Relaxed point defects in YWMgO5 (Pbam)

Each is one defect in a periodic cell, named by the atoms that it adds and removes. Nearby atoms may have rearranged, and its site needn't be the most stable one. Unless it was free, the lattice is the bulk crystal's, which may come from another functional.

One W vacancy (Mg16O80W15Y16), relaxed in r2SCAN:
127
Lattice="7.8588 -8.5054 0 7.8588 8.5054 0 -23.5764 0 11.529" pbc="T T T"
Y 6.866 -1.263 0.005
O 10.725 -0.677 0.021
O 2.876 -0.62 0.021
O 5.253 0.571 0.008
O 13.064 0.66 0.031
Y 9.133 1.246 0.013
O 8.911 3.629 0.007
O 6.521 4.862 0.014
Y 10.333 -3.04 0.079
Y 4.801 2.948 0.06
Y 12.694 3.04 0.098
Y 1.339 1.351 0.205
O 0.685 -2.57 1.385
O 3.326 1.68 1.399
O 11.011 1.655 1.384
O 3.695 -4.108 1.468
O 8.448 -2.928 1.492
O 5.063 -1.609 1.49
O 7.989 0.019 1.462
O -0.002 0.164 1.498
O 6.727 2.708 1.507
O 3.724 4.377 1.503
O 5.107 6.982 1.517
W 4.066 -0.058 1.612
W 11.885 -0.043 1.608
W 7.777 4.217 1.621
O 6.341 -4.934 1.937
O 1.002 2.771 2.218
O 2.618 -0.743 2.742
O 1.245 -5.087 2.784
Mg 4.99 -3.218 2.819
O 2.679 7.603 2.788
Mg 3.155 -5.468 2.904
Mg 8.573 -1.406 2.855
Mg 0.724 -1.16 2.893
Mg 7.123 1.14 2.894
Mg -0.728 1.386 2.931
W -0.004 4.24 2.895
Mg 4.694 5.447 2.884
O -1.255 -3.439 3.003
O 5.229 0.723 3.046
O -2.692 0.881 3.001
Mg 2.859 3.197 2.969
O -1.012 5.713 3.565
O 1.508 4.907 3.852
W 0.072 -4.237 4.166
W -4.039 0.022 4.181
W 3.782 0.038 4.177
O -3.705 -4.417 4.32
O 1.121 -2.728 4.28
O -7.868 -0.184 4.289
O -0.143 -0.04 4.325
O -5.118 1.503 4.271
O 2.784 1.588 4.297
O -0.597 2.905 4.297
O -3.734 4.108 4.285
O -0.695 -5.956 4.403
O -3.163 -1.675 4.404
O 4.522 -1.701 4.387
Y -9.209 -1.372 5.583
Y -4.845 -3.061 5.691
Y -2.486 3.02 5.71
Y -4.812 5.537 5.727
Y -2.634 -5.591 5.796
O -1.064 -3.65 5.78
Y -1.286 -1.267 5.775
O -5.217 -0.681 5.758
O 2.594 -0.591 5.779
O -10.746 0.6 5.767
O -2.878 0.657 5.768
Y -6.917 1.126 5.792
Y 0.981 1.243 5.782
O -6.531 3.624 5.773
O -6.33 -4.956 6.036
O -8.967 -3.584 6.068
W -7.606 -4.266 7.061
O -11.058 -1.699 7.119
O -8.55 2.523 7.088
O -8.515 -5.963 7.154
O -3.795 -4.387 7.241
O -3.122 -1.663 7.161
O -8.031 -0.205 7.211
O -0.134 -0.137 7.246
O -3.809 4.104 7.217
W -7.619 4.211 7.233
O -6.709 5.814 7.19
O -6.667 -2.71 7.296
O -12.981 1.5 7.344
O -5.16 1.475 7.323
W -11.903 0 7.368
W -4.043 0.005 7.359
O -10.579 0.861 8.528
O -2.727 0.883 8.529
O -8.936 4.9 8.474
O -9.009 -3.55 8.639
Mg -10.977 -3.074 8.641
Mg -8.655 1.18 8.644
Mg -10.907 5.404 8.641
Mg -12.61 -5.452 8.676
Mg -14.921 -1.217 8.653
Mg -7.074 -1.201 8.673
Mg -16.525 1.197 8.663
Mg -12.68 3.08 8.676
O -6.719 3.532 8.677
O -13.002 -0.904 8.788
O -5.149 -0.882 8.789
O -14.652 3.585 8.843
W -19.544 -0.02 9.95
O -18.466 -1.521 9.972
O -10.568 -1.495 9.993
W -11.687 -0.026 9.959
O -9.062 2.69 10.02
O -11.92 -4.124 10.099
O -15.595 0.117 10.07
O -7.699 0.185 10.106
O -16.88 2.673 10.126
W -15.969 4.275 10.083
O -11.933 4.365 10.076
O -12.531 -6.826 10.197
O -15.073 -2.562 10.162
O -12.607 1.642 10.156
O -15.037 5.962 10.229
W -15.981 -4.259 10.256
O -14.62 -4.941 11.247
O -17.256 -3.57 11.283
Y -13.094 5.571 11.521
Y -16.671 7.358 11.525
